Relaxed structures from a DFT study of Al at the Σ17 (410)[001] symmetric tilt grain boundary in fcc Cu

They can include metastable forms and reference structures, such as a clean host or a free molecule. Learned potentials proposed many of the starting structures, and made any amorphous part.

A periodic cell (AlCu161), relaxed in r2SCAN with the first 27 atoms held:
162
Lattice="5.3635 -7.3714 0 5.3635 7.3714 0 0 0 23.923" pbc="T T T"
Cu 3.576 -4.219 0
Cu 7.151 -4.219 0
Cu 1.788 -2.368 0
Cu 5.363 -2.368 0
Cu 8.939 -2.368 0
Cu 3.576 -0.563 0
Cu 7.151 -0.563 0
Cu 5.363 3.152 0
Cu 5.363 6.808 0
Cu 5.363 -5.794 1.153
Cu 3.576 1.577 1.153
Cu 7.151 1.577 1.153
Cu 1.788 -0.205 1.53
Cu 5.363 -0.205 1.53
Cu 8.939 -0.205 1.53
Cu 3.576 -2.046 1.851
Cu 7.151 -2.046 1.851
Cu 5.363 5.325 1.851
Cu 3.576 -2.046 22.072
Cu 7.151 -2.046 22.072
Cu 5.363 5.325 22.072
Cu 1.788 -0.205 22.393
Cu 5.363 -0.205 22.393
Cu 8.939 -0.205 22.393
Cu 5.363 -5.794 22.77
Cu 3.576 1.577 22.77
Cu 7.151 1.577 22.77
Cu 5.364 -3.661 2.194
Cu 3.576 3.71 2.194
Cu 7.152 3.71 2.193
Cu 1.788 2.005 2.733
Cu 5.364 2.005 2.733
Cu 8.94 2.005 2.733
Cu 5.365 -7.179 3.202
Cu 3.577 0.191 3.203
Cu 7.152 0.191 3.203
Cu 1.791 -1.552 3.61
Cu 5.366 -1.552 3.61
Cu 8.941 -1.552 3.61
Cu 3.578 -3.252 4.022
Cu 7.152 -3.252 4.022
Cu 5.365 4.119 4.021
Cu 5.366 -4.968 4.434
Cu 3.578 2.402 4.432
Cu 7.153 2.403 4.432
Cu 5.367 0.649 4.891
Cu 1.791 0.65 4.89
Cu 8.942 0.651 4.89
Cu 3.58 -1.1 5.349
Cu 7.156 -1.099 5.349
Cu 5.368 6.272 5.346
Cu 5.369 -2.826 5.774
Cu 3.581 4.545 5.771
Cu 7.157 4.545 5.771
Cu 3.58 -4.549 6.179
Cu 7.158 -4.549 6.179
Cu 5.369 2.822 6.177
Cu 5.369 -6.276 6.603
Cu 3.581 1.096 6.603
Cu 7.157 1.096 6.603
Cu 1.794 -0.652 7.059
Cu 5.371 -0.654 7.062
Cu 8.949 -0.651 7.058
Cu 3.582 -2.407 7.519
Cu 7.161 -2.407 7.518
Cu 5.372 4.964 7.512
Cu 5.372 -4.126 7.926
Cu 3.586 3.248 7.93
Cu 7.157 3.248 7.93
Cu 1.796 1.547 8.344
Cu 5.371 1.546 8.34
Cu 8.947 1.548 8.344
Cu 3.584 -0.197 8.747
Cu 7.162 -0.197 8.746
Cu 5.373 7.179 8.751
Cu 1.79 -2.006 9.212
Cu 5.374 -2.011 9.22
Cu 8.957 -2.004 9.21
Cu 3.576 -3.713 9.759
Cu 7.17 -3.715 9.757
Cu 5.373 3.659 9.762
Cu 5.373 -5.326 10.108
Cu 3.591 2.036 10.101
Cu 7.156 2.036 10.101
Cu 1.799 0.201 10.426
Cu 5.375 0.201 10.42
Cu 8.95 0.203 10.425
Cu 3.573 -1.575 10.801
Cu 7.179 -1.577 10.801
Cu 5.372 5.794 10.806
Cu 5.374 -6.813 11.958
Al 5.372 -3.145 11.969
Cu 3.59 0.558 11.958
Cu 7.16 0.558 11.957
Cu 1.814 2.355 11.96
Cu 5.374 2.36 11.96
Cu 8.932 2.357 11.959
Cu 3.604 4.213 11.97
Cu 7.143 4.214 11.954
Cu 3.565 -1.578 13.118
Cu 7.178 -1.577 13.119
Cu 5.375 5.791 13.115
Cu 1.798 0.204 13.492
Cu 5.373 0.201 13.497
Cu 8.948 0.203 13.493
Cu 5.373 -5.327 13.81
Cu 3.591 2.034 13.817
Cu 7.155 2.032 13.818
Cu 3.574 -3.717 14.163
Cu 7.17 -3.716 14.163
Cu 5.373 3.657 14.16
Cu 1.788 -2.006 14.712
Cu 5.371 -2.014 14.697
Cu 8.956 -2.006 14.708
Cu 3.582 -0.198 15.173
Cu 7.161 -0.199 15.173
Cu 5.372 7.178 15.168
Cu 1.796 1.546 15.578
Cu 5.371 1.544 15.581
Cu 8.946 1.546 15.578
Cu 5.371 -4.128 15.994
Cu 3.585 3.245 15.989
Cu 7.156 3.245 15.989
Cu 3.582 -2.408 16.402
Cu 7.16 -2.408 16.401
Cu 5.37 4.964 16.409
Cu 1.792 -0.652 16.863
Cu 5.37 -0.656 16.859
Cu 8.947 -0.652 16.863
Cu 5.369 -6.277 17.317
Cu 3.581 1.094 17.317
Cu 7.157 1.094 17.318
Cu 3.58 -4.549 17.741
Cu 7.158 -4.55 17.742
Cu 5.369 2.821 17.743
Cu 5.368 -2.827 18.147
Cu 3.579 4.543 18.148
Cu 7.156 4.544 18.149
Cu 3.58 -1.1 18.573
Cu 7.156 -1.099 18.572
Cu 5.367 6.273 18.576
Cu 1.791 0.65 19.031
Cu 5.367 0.648 19.029
Cu 8.942 0.649 19.031
Cu 5.366 -4.969 19.488
Cu 3.578 2.401 19.489
Cu 7.153 2.402 19.489
Cu 3.578 -3.251 19.901
Cu 7.152 -3.251 19.9
Cu 5.365 4.119 19.901
Cu 1.79 -1.552 20.311
Cu 5.365 -1.552 20.311
Cu 8.94 -1.552 20.311
Cu 5.365 -7.18 20.72
Cu 3.577 0.191 20.72
Cu 7.152 0.191 20.719
Cu 1.789 2.005 21.189
Cu 5.364 2.005 21.189
Cu 8.94 2.005 21.189
Cu 5.364 -3.661 21.728
Cu 3.576 3.71 21.728
Cu 7.152 3.71 21.727

A periodic cell (AlCu161), relaxed in r2SCAN with the first 27 atoms held:
162
Lattice="5.3635 -7.3714 0 5.3635 7.3714 0 0 0 23.923" pbc="T T T"
Cu 3.576 -4.219 0
Cu 7.151 -4.219 0
Cu 1.788 -2.368 0
Cu 5.363 -2.368 0
Cu 8.939 -2.368 0
Cu 3.576 -0.563 0
Cu 7.151 -0.563 0
Cu 5.363 3.152 0
Cu 5.363 6.808 0
Cu 5.363 -5.794 1.153
Cu 3.576 1.577 1.153
Cu 7.151 1.577 1.153
Cu 1.788 -0.205 1.53
Cu 5.363 -0.205 1.53
Cu 8.939 -0.205 1.53
Cu 3.576 -2.046 1.851
Cu 7.151 -2.046 1.851
Cu 5.363 5.325 1.851
Cu 3.576 -2.046 22.072
Cu 7.151 -2.046 22.072
Cu 5.363 5.325 22.072
Cu 1.788 -0.205 22.393
Cu 5.363 -0.205 22.393
Cu 8.939 -0.205 22.393
Cu 5.363 -5.794 22.77
Cu 3.576 1.577 22.77
Cu 7.151 1.577 22.77
Cu 5.364 -3.662 2.192
Cu 3.576 3.709 2.192
Cu 7.151 3.71 2.192
Cu 1.788 2.005 2.733
Cu 5.364 2.005 2.733
Cu 8.939 2.006 2.733
Cu 5.365 -7.18 3.202
Cu 3.577 0.191 3.202
Cu 7.152 0.191 3.202
Cu 1.791 -1.552 3.608
Cu 5.365 -1.552 3.609
Cu 8.942 -1.552 3.609
Cu 3.577 -3.252 4.02
Cu 7.153 -3.253 4.021
Cu 5.365 4.119 4.02
Cu 5.366 -4.969 4.433
Cu 3.579 2.402 4.433
Cu 7.153 2.402 4.432
Cu 1.791 0.65 4.891
Cu 5.367 0.648 4.89
Cu 8.942 0.649 4.889
Cu 3.58 -1.1 5.346
Cu 7.157 -1.1 5.346
Cu 5.369 6.272 5.346
Cu 5.368 -2.827 5.769
Cu 3.583 4.544 5.769
Cu 7.157 4.545 5.77
Cu 7.157 -4.55 6.178
Cu 3.579 -4.55 6.177
Cu 5.372 2.822 6.177
Cu 5.367 -6.276 6.603
Cu 3.584 1.095 6.603
Cu 7.157 1.093 6.602
Cu 1.796 -0.652 7.059
Cu 5.371 -0.656 7.059
Cu 8.948 -0.656 7.059
Cu 3.582 -2.405 7.513
Cu 7.16 -2.408 7.512
Cu 5.374 4.965 7.513
Cu 5.365 -4.124 7.924
Cu 3.59 3.248 7.924
Cu 7.16 3.249 7.928
Cu 1.795 1.544 8.339
Cu 5.376 1.545 8.34
Cu 8.943 1.544 8.34
Cu 3.587 -0.196 8.749
Cu 7.161 -0.206 8.744
Cu 5.373 7.175 8.749
Cu 1.799 -2.004 9.213
Cu 5.37 -2.013 9.216
Cu 8.955 -2.013 9.217
Cu 7.161 -3.711 9.738
Cu 3.575 -3.711 9.756
Cu 5.384 3.661 9.757
Cu 5.361 -5.328 10.097
Cu 3.598 2.043 10.096
Cu 7.162 2.033 10.101
Cu 1.799 0.199 10.429
Cu 5.381 0.193 10.419
Cu 8.946 0.192 10.419
Cu 3.583 -1.579 10.804
Cu 7.164 -1.587 10.805
Cu 5.38 5.795 10.805
Cu 5.358 -6.813 11.958
Cu 5.336 -3.133 11.967
Cu 3.604 0.557 11.957
Cu 7.163 0.552 11.957
Al 1.8 2.397 11.961
Cu 5.385 2.365 11.959
Cu 8.936 2.367 11.958
Cu 3.625 4.241 11.964
Cu 7.159 4.221 11.961
Cu 3.579 -1.58 13.115
Cu 7.162 -1.589 13.115
Cu 5.378 5.792 13.116
Cu 1.798 0.199 13.489
Cu 5.379 0.194 13.497
Cu 8.943 0.193 13.498
Cu 5.36 -5.33 13.822
Cu 3.597 2.041 13.821
Cu 7.16 2.032 13.815
Cu 3.573 -3.713 14.165
Cu 7.158 -3.714 14.184
Cu 5.381 3.659 14.164
Cu 1.796 -2.006 14.708
Cu 5.367 -2.013 14.703
Cu 8.951 -2.015 14.703
Cu 3.585 -0.197 15.17
Cu 7.159 -0.206 15.174
Cu 5.371 7.174 15.17
Cu 1.796 1.544 15.584
Cu 5.376 1.543 15.58
Cu 8.941 1.543 15.581
Cu 5.363 -4.126 15.995
Cu 3.589 3.245 15.995
Cu 7.158 3.246 15.99
Cu 3.581 -2.406 16.407
Cu 7.158 -2.409 16.408
Cu 5.373 4.965 16.407
Cu 1.794 -0.652 16.863
Cu 5.368 -0.657 16.863
Cu 8.946 -0.656 16.863
Cu 5.366 -6.278 17.318
Cu 3.584 1.093 17.318
Cu 7.156 1.091 17.318
Cu 3.578 -4.551 17.744
Cu 7.157 -4.549 17.743
Cu 5.372 2.82 17.744
Cu 5.366 -2.829 18.151
Cu 3.581 4.543 18.151
Cu 7.156 4.544 18.151
Cu 3.579 -1.099 18.575
Cu 7.155 -1.1 18.575
Cu 5.368 6.273 18.575
Cu 1.791 0.65 19.03
Cu 5.368 0.647 19.031
Cu 8.942 0.648 19.031
Cu 5.365 -4.97 19.489
Cu 3.578 2.401 19.488
Cu 7.154 2.4 19.49
Cu 3.577 -3.252 19.902
Cu 7.153 -3.252 19.902
Cu 5.366 4.119 19.901
Cu 1.789 -1.551 20.311
Cu 5.365 -1.552 20.311
Cu 8.941 -1.552 20.311
Cu 5.365 -7.18 20.72
Cu 3.577 0.192 20.72
Cu 7.153 0.191 20.721
Cu 1.789 2.005 21.189
Cu 5.364 2.005 21.188
Cu 8.94 2.005 21.189
Cu 5.364 -3.661 21.729
Cu 3.576 3.71 21.728
Cu 7.152 3.71 21.729

A periodic cell (AlCu161), relaxed in r2SCAN with the first 27 atoms held:
162
Lattice="5.3635 -7.3714 0 5.3635 7.3714 0 0 0 23.923" pbc="T T T"
Cu 3.576 -4.219 0
Cu 7.151 -4.219 0
Cu 1.788 -2.368 0
Cu 5.363 -2.368 0
Cu 8.939 -2.368 0
Cu 3.576 -0.563 0
Cu 7.151 -0.563 0
Cu 5.363 3.152 0
Cu 5.363 6.808 0
Cu 5.363 -5.794 1.153
Cu 3.576 1.577 1.153
Cu 7.151 1.577 1.153
Cu 1.788 -0.205 1.53
Cu 5.363 -0.205 1.53
Cu 8.939 -0.205 1.53
Cu 3.576 -2.046 1.851
Cu 7.151 -2.046 1.851
Cu 5.363 5.325 1.851
Cu 3.576 -2.046 22.072
Cu 7.151 -2.046 22.072
Cu 5.363 5.325 22.072
Cu 1.788 -0.205 22.393
Cu 5.363 -0.205 22.393
Cu 8.939 -0.205 22.393
Cu 5.363 -5.794 22.77
Cu 3.576 1.577 22.77
Cu 7.151 1.577 22.77
Cu 5.364 -3.662 2.193
Cu 3.575 3.71 2.193
Cu 7.151 3.71 2.192
Cu 1.788 2.006 2.734
Cu 5.363 2.006 2.732
Cu 8.94 2.007 2.731
Cu 5.365 -7.179 3.202
Cu 3.576 0.192 3.202
Cu 7.153 0.192 3.202
Cu 1.79 -1.552 3.608
Cu 5.365 -1.552 3.61
Cu 8.943 -1.552 3.61
Cu 3.577 -3.252 4.021
Cu 7.153 -3.252 4.023
Cu 5.366 4.119 4.021
Cu 5.365 -4.969 4.434
Cu 3.578 2.402 4.434
Cu 7.154 2.402 4.429
Cu 1.791 0.649 4.891
Cu 5.365 0.65 4.888
Cu 8.944 0.65 4.888
Cu 3.577 -1.099 5.346
Cu 7.156 -1.099 5.343
Cu 5.371 6.271 5.346
Cu 5.365 -2.828 5.773
Cu 3.583 4.543 5.772
Cu 7.156 4.543 5.771
Cu 3.578 -4.552 6.178
Cu 7.156 -4.552 6.178
Cu 5.371 2.82 6.177
Cu 5.37 -6.278 6.605
Cu 3.581 1.094 6.605
Cu 7.156 1.095 6.599
Cu 1.795 -0.657 7.063
Cu 5.369 -0.651 7.052
Cu 8.948 -0.652 7.052
Cu 3.58 -2.407 7.516
Cu 7.159 -2.401 7.508
Cu 5.374 4.964 7.516
Cu 5.365 -4.127 7.933
Cu 3.588 3.246 7.932
Cu 7.159 3.248 7.932
Cu 1.795 1.538 8.348
Cu 5.374 1.545 8.341
Cu 8.944 1.543 8.342
Cu 7.16 -0.187 8.745
Cu 3.585 -0.199 8.752
Cu 5.371 7.172 8.752
Cu 1.798 -2.011 9.227
Cu 5.368 -1.991 9.209
Cu 8.952 -1.99 9.211
Cu 3.586 -3.711 9.763
Al 7.159 -3.709 9.799
Cu 5.371 3.661 9.764
Cu 5.358 -5.351 10.11
Cu 3.6 2.022 10.109
Cu 7.161 2.047 10.109
Cu 1.798 0.19 10.441
Cu 5.377 0.21 10.432
Cu 8.946 0.208 10.434
Cu 3.594 -1.579 10.81
Cu 7.159 -1.544 10.812
Cu 5.367 5.793 10.81
Cu 7.161 4.218 11.947
Cu 5.367 -6.821 11.972
Cu 5.386 -3.159 11.995
Cu 3.593 0.551 11.97
Cu 7.161 0.581 11.97
Cu 1.797 2.344 11.983
Cu 5.369 2.372 11.969
Cu 8.951 2.371 11.969
Cu 3.571 4.215 11.987
Cu 3.586 -1.59 13.117
Cu 7.162 -1.573 13.121
Cu 5.372 5.78 13.117
Cu 1.798 0.189 13.494
Cu 5.377 0.2 13.5
Cu 8.943 0.2 13.5
Cu 5.373 -5.334 13.82
Cu 3.584 2.037 13.819
Cu 7.159 2.047 13.825
Cu 3.588 -3.717 14.166
Cu 7.159 -3.713 14.167
Cu 5.367 3.654 14.167
Cu 1.796 -2.015 14.703
Cu 5.373 -2.011 14.702
Cu 8.947 -2.011 14.702
Cu 3.584 -0.2 15.169
Cu 7.159 -0.196 15.177
Cu 5.371 7.172 15.168
Cu 1.796 1.543 15.577
Cu 5.37 1.545 15.582
Cu 8.947 1.546 15.582
Cu 5.372 -4.126 15.991
Cu 3.582 3.245 15.99
Cu 7.158 3.246 15.993
Cu 3.583 -2.408 16.404
Cu 7.158 -2.406 16.404
Cu 5.37 4.963 16.404
Cu 1.793 -0.656 16.86
Cu 5.368 -0.655 16.862
Cu 8.946 -0.655 16.862
Cu 5.369 -6.279 17.316
Cu 3.58 1.093 17.317
Cu 7.157 1.094 17.319
Cu 7.156 -4.55 17.741
Cu 3.582 -4.55 17.744
Cu 5.368 2.821 17.743
Cu 5.368 -2.828 18.149
Cu 3.579 4.543 18.149
Cu 7.156 4.543 18.15
Cu 3.579 -1.1 18.574
Cu 7.155 -1.099 18.574
Cu 5.368 6.271 18.573
Cu 1.791 0.648 19.03
Cu 5.366 0.648 19.03
Cu 8.943 0.648 19.03
Cu 5.366 -4.971 19.489
Cu 3.577 2.401 19.489
Cu 7.154 2.401 19.489
Cu 3.579 -3.252 19.901
Cu 7.153 -3.252 19.901
Cu 5.364 4.119 19.901
Cu 1.789 -1.552 20.311
Cu 5.366 -1.551 20.311
Cu 8.94 -1.552 20.31
Cu 5.364 -7.181 20.72
Cu 3.577 0.191 20.72
Cu 7.153 0.191 20.72
Cu 1.789 2.005 21.189
Cu 5.364 2.005 21.188
Cu 8.94 2.005 21.188
Cu 5.364 -3.661 21.729
Cu 3.576 3.71 21.729
Cu 7.152 3.71 21.728

A periodic cell (AlCu161), relaxed in r2SCAN with the first 27 atoms held:
162
Lattice="5.3635 -7.3714 0 5.3635 7.3714 0 0 0 23.923" pbc="T T T"
Cu 3.576 -4.219 0
Cu 7.151 -4.219 0
Cu 1.788 -2.368 0
Cu 5.363 -2.368 0
Cu 8.939 -2.368 0
Cu 3.576 -0.563 0
Cu 7.151 -0.563 0
Cu 5.363 3.152 0
Cu 5.363 6.808 0
Cu 5.363 -5.794 1.153
Cu 3.576 1.577 1.153
Cu 7.151 1.577 1.153
Cu 1.788 -0.205 1.53
Cu 5.363 -0.205 1.53
Cu 8.939 -0.205 1.53
Cu 3.576 -2.046 1.851
Cu 7.151 -2.046 1.851
Cu 5.363 5.325 1.851
Cu 3.576 -2.046 22.072
Cu 7.151 -2.046 22.072
Cu 5.363 5.325 22.072
Cu 1.788 -0.205 22.393
Cu 5.363 -0.205 22.393
Cu 8.939 -0.205 22.393
Cu 5.363 -5.794 22.77
Cu 3.576 1.577 22.77
Cu 7.151 1.577 22.77
Cu 5.364 -3.662 2.193
Cu 3.576 3.709 2.192
Cu 7.152 3.709 2.192
Cu 1.788 2.005 2.732
Cu 5.364 2.005 2.731
Cu 8.939 2.006 2.732
Cu 5.365 -7.18 3.201
Cu 3.577 0.189 3.202
Cu 7.152 0.189 3.202
Cu 1.789 -1.553 3.61
Cu 5.366 -1.555 3.61
Cu 8.942 -1.553 3.609
Cu 3.576 -3.255 4.021
Cu 7.155 -3.255 4.021
Cu 5.366 4.115 4.019
Cu 5.366 -4.971 4.432
Cu 3.58 2.397 4.432
Cu 7.151 2.398 4.432
Cu 1.792 0.648 4.886
Cu 5.366 0.643 4.887
Cu 8.941 0.648 4.886
Cu 3.578 -1.104 5.348
Cu 7.158 -1.105 5.347
Cu 5.368 6.271 5.344
Cu 5.369 -2.835 5.77
Cu 3.584 4.539 5.769
Cu 7.153 4.54 5.769
Cu 3.574 -4.557 6.176
Cu 7.164 -4.557 6.176
Cu 5.368 2.812 6.177
Cu 5.369 -6.279 6.598
Cu 3.585 1.087 6.604
Cu 7.152 1.086 6.603
Cu 1.796 -0.651 7.056
Cu 5.371 -0.665 7.062
Cu 8.945 -0.652 7.057
Cu 3.575 -2.418 7.518
Cu 7.168 -2.417 7.518
Cu 5.371 4.964 7.505
Cu 5.371 -4.134 7.923
Cu 3.596 3.241 7.932
Cu 7.146 3.239 7.931
Cu 8.94 1.55 8.341
Cu 1.801 1.55 8.341
Cu 5.371 1.536 8.352
Cu 5.372 7.186 8.746
Cu 3.582 -0.199 8.76
Cu 7.163 -0.199 8.76
Cu 1.774 -2.001 9.204
Cu 8.973 -2 9.209
Al 5.372 -2.038 9.279
Cu 3.544 -3.72 9.772
Cu 7.201 -3.719 9.773
Cu 5.374 3.66 9.773
Cu 5.373 -5.305 10.109
Cu 3.601 2.028 10.11
Cu 7.146 2.027 10.11
Cu 1.787 0.223 10.424
Cu 8.961 0.224 10.426
Cu 5.373 0.188 10.463
Cu 3.522 -1.579 10.825
Cu 7.225 -1.577 10.825
Cu 5.377 5.803 10.813
Cu 5.375 -6.797 11.964
Cu 5.372 -3.131 11.955
Cu 3.57 0.564 11.97
Cu 7.177 0.564 11.97
Cu 1.796 2.377 11.97
Cu 5.372 2.359 11.97
Cu 8.948 2.377 11.97
Cu 3.599 4.21 11.989
Cu 7.147 4.209 12.002
Cu 3.587 -1.576 13.128
Cu 7.16 -1.576 13.128
Cu 5.372 5.8 13.118
Cu 1.791 0.207 13.502
Cu 5.372 0.206 13.489
Cu 8.955 0.208 13.5
Cu 5.372 -5.323 13.82
Cu 3.583 2.044 13.821
Cu 7.16 2.045 13.821
Cu 3.584 -3.71 14.166
Cu 7.159 -3.71 14.165
Cu 5.37 3.662 14.159
Cu 1.794 -2.006 14.702
Cu 5.372 -2.004 14.707
Cu 8.949 -2.005 14.703
Cu 3.584 -0.19 15.173
Cu 7.158 -0.189 15.172
Cu 5.371 7.18 15.176
Cu 1.795 1.552 15.583
Cu 5.37 1.551 15.579
Cu 8.947 1.552 15.582
Cu 5.371 -4.12 15.992
Cu 3.583 3.251 15.989
Cu 7.157 3.251 15.99
Cu 3.581 -2.402 16.404
Cu 7.159 -2.402 16.404
Cu 5.37 4.968 16.404
Cu 1.794 -0.65 16.861
Cu 5.369 -0.649 16.862
Cu 8.944 -0.65 16.861
Cu 5.368 -6.273 17.32
Cu 3.581 1.099 17.319
Cu 7.156 1.098 17.319
Cu 3.58 -4.545 17.743
Cu 7.157 -4.545 17.743
Cu 5.368 2.825 17.742
Cu 5.367 -2.824 18.149
Cu 3.58 4.547 18.149
Cu 7.155 4.547 18.149
Cu 3.579 -1.096 18.574
Cu 7.155 -1.096 18.574
Cu 5.367 6.275 18.573
Cu 1.791 0.652 19.031
Cu 5.367 0.651 19.031
Cu 8.942 0.652 19.03
Cu 5.365 -4.966 19.489
Cu 3.578 2.405 19.489
Cu 7.153 2.404 19.489
Cu 3.577 -3.25 19.901
Cu 7.152 -3.25 19.901
Cu 5.365 4.122 19.901
Cu 5.365 -1.55 20.311
Cu 8.94 -1.55 20.31
Cu 1.789 -1.55 20.31
Cu 5.365 -7.179 20.72
Cu 3.577 0.193 20.72
Cu 7.152 0.193 20.72
Cu 1.789 2.007 21.189
Cu 5.364 2.006 21.189
Cu 8.94 2.007 21.189
Cu 5.364 -3.66 21.729
Cu 3.576 3.711 21.728
Cu 7.152 3.711 21.728

A periodic cell (AlCu161), relaxed in r2SCAN with the first 27 atoms held:
162
Lattice="5.3635 -7.3714 0 5.3635 7.3714 0 0 0 23.923" pbc="T T T"
Cu 3.576 -4.219 0
Cu 7.151 -4.219 0
Cu 1.788 -2.368 0
Cu 5.363 -2.368 0
Cu 8.939 -2.368 0
Cu 3.576 -0.563 0
Cu 7.151 -0.563 0
Cu 5.363 3.152 0
Cu 5.363 6.808 0
Cu 5.363 -5.794 1.153
Cu 3.576 1.577 1.153
Cu 7.151 1.577 1.153
Cu 1.788 -0.205 1.53
Cu 5.363 -0.205 1.53
Cu 8.939 -0.205 1.53
Cu 3.576 -2.046 1.851
Cu 7.151 -2.046 1.851
Cu 5.363 5.325 1.851
Cu 3.576 -2.046 22.072
Cu 7.151 -2.046 22.072
Cu 5.363 5.325 22.072
Cu 1.788 -0.205 22.393
Cu 5.363 -0.205 22.393
Cu 8.939 -0.205 22.393
Cu 5.363 -5.794 22.77
Cu 3.576 1.577 22.77
Cu 7.151 1.577 22.77
Cu 5.364 -3.662 2.193
Cu 3.575 3.709 2.192
Cu 7.151 3.71 2.192
Cu 1.788 2.005 2.734
Cu 5.364 2.005 2.733
Cu 8.94 2.006 2.733
Cu 5.365 -7.179 3.203
Cu 3.577 0.19 3.202
Cu 7.152 0.191 3.202
Cu 1.79 -1.551 3.609
Cu 5.367 -1.553 3.609
Cu 8.942 -1.551 3.609
Cu 3.576 -3.253 4.02
Cu 7.155 -3.252 4.021
Cu 5.365 4.12 4.019
Cu 5.366 -4.969 4.435
Cu 3.58 2.402 4.432
Cu 7.152 2.402 4.432
Cu 1.793 0.649 4.89
Cu 5.367 0.646 4.889
Cu 8.94 0.65 4.89
Cu 3.581 -1.101 5.347
Cu 7.156 -1.101 5.347
Cu 5.369 6.273 5.346
Cu 5.369 -2.829 5.769
Cu 3.584 4.545 5.769
Cu 7.154 4.546 5.769
Cu 7.162 -4.55 6.176
Cu 3.575 -4.55 6.177
Cu 5.37 2.82 6.175
Cu 5.369 -6.277 6.601
Cu 3.586 1.093 6.603
Cu 7.152 1.092 6.604
Cu 1.797 -0.651 7.06
Cu 5.371 -0.662 7.062
Cu 8.946 -0.652 7.06
Cu 3.579 -2.409 7.513
Cu 7.164 -2.41 7.513
Cu 5.372 4.969 7.512
Cu 5.371 -4.124 7.925
Cu 3.596 3.25 7.927
Cu 7.147 3.251 7.927
Cu 1.808 1.549 8.343
Cu 5.372 1.54 8.344
Cu 8.934 1.548 8.343
Cu 3.587 -0.204 8.752
Cu 7.161 -0.206 8.753
Cu 5.373 7.18 8.753
Cu 1.79 -1.996 9.215
Cu 5.374 -2.019 9.222
Cu 8.957 -1.996 9.216
Cu 3.544 -3.702 9.755
Cu 7.201 -3.701 9.754
Cu 5.373 3.665 9.764
Al 5.373 -5.293 10.134
Cu 3.602 2.033 10.107
Cu 7.145 2.032 10.106
Cu 1.805 0.198 10.441
Cu 5.375 0.188 10.428
Cu 8.944 0.196 10.441
Cu 3.587 -1.582 10.812
Cu 7.163 -1.582 10.813
Cu 5.375 5.796 10.814
Cu 5.374 -6.815 11.981
Cu 5.372 -3.154 12.017
Cu 3.597 0.556 11.967
Cu 7.152 0.555 11.967
Cu 1.817 2.376 11.974
Cu 5.373 2.363 11.966
Cu 8.928 2.376 11.975
Cu 3.595 4.22 11.955
Cu 7.149 4.219 11.957
Cu 3.577 -1.589 13.118
Cu 7.168 -1.589 13.119
Cu 5.373 5.781 13.121
Cu 1.805 0.198 13.496
Cu 5.372 0.19 13.501
Cu 8.942 0.197 13.498
Cu 5.372 -5.328 13.824
Cu 3.59 2.035 13.822
Cu 7.155 2.033 13.824
Cu 3.576 -3.718 14.172
Cu 7.166 -3.718 14.172
Cu 5.372 3.652 14.165
Cu 1.794 -2.01 14.708
Cu 5.371 -2.02 14.697
Cu 8.951 -2.011 14.707
Cu 3.584 -0.204 15.174
Cu 7.157 -0.204 15.175
Cu 5.372 7.175 15.168
Cu 1.798 1.543 15.58
Cu 5.37 1.54 15.583
Cu 8.944 1.543 15.581
Cu 5.37 -4.128 15.994
Cu 3.585 3.243 15.992
Cu 7.156 3.244 15.993
Cu 3.582 -2.41 16.406
Cu 7.158 -2.41 16.406
Cu 5.37 4.963 16.407
Cu 1.793 -0.655 16.863
Cu 5.369 -0.66 16.863
Cu 8.946 -0.655 16.862
Cu 5.369 -6.279 17.317
Cu 3.581 1.09 17.319
Cu 7.156 1.091 17.319
Cu 3.58 -4.552 17.744
Cu 7.157 -4.552 17.743
Cu 5.369 2.819 17.745
Cu 3.579 4.542 18.15
Cu 5.367 -2.83 18.151
Cu 7.155 4.542 18.151
Cu 3.579 -1.101 18.575
Cu 7.156 -1.101 18.575
Cu 5.367 6.271 18.574
Cu 1.791 0.647 19.031
Cu 5.367 0.646 19.031
Cu 8.942 0.647 19.031
Cu 5.365 -4.971 19.489
Cu 3.578 2.4 19.489
Cu 7.154 2.4 19.49
Cu 3.578 -3.253 19.902
Cu 7.153 -3.253 19.901
Cu 5.365 4.119 19.902
Cu 1.789 -1.552 20.312
Cu 5.366 -1.553 20.311
Cu 8.94 -1.552 20.311
Cu 5.364 -7.181 20.72
Cu 3.577 0.19 20.72
Cu 7.153 0.19 20.72
Cu 1.789 2.005 21.189
Cu 5.364 2.005 21.189
Cu 8.94 2.005 21.189
Cu 5.364 -3.661 21.729
Cu 3.576 3.71 21.729
Cu 7.152 3.71 21.729
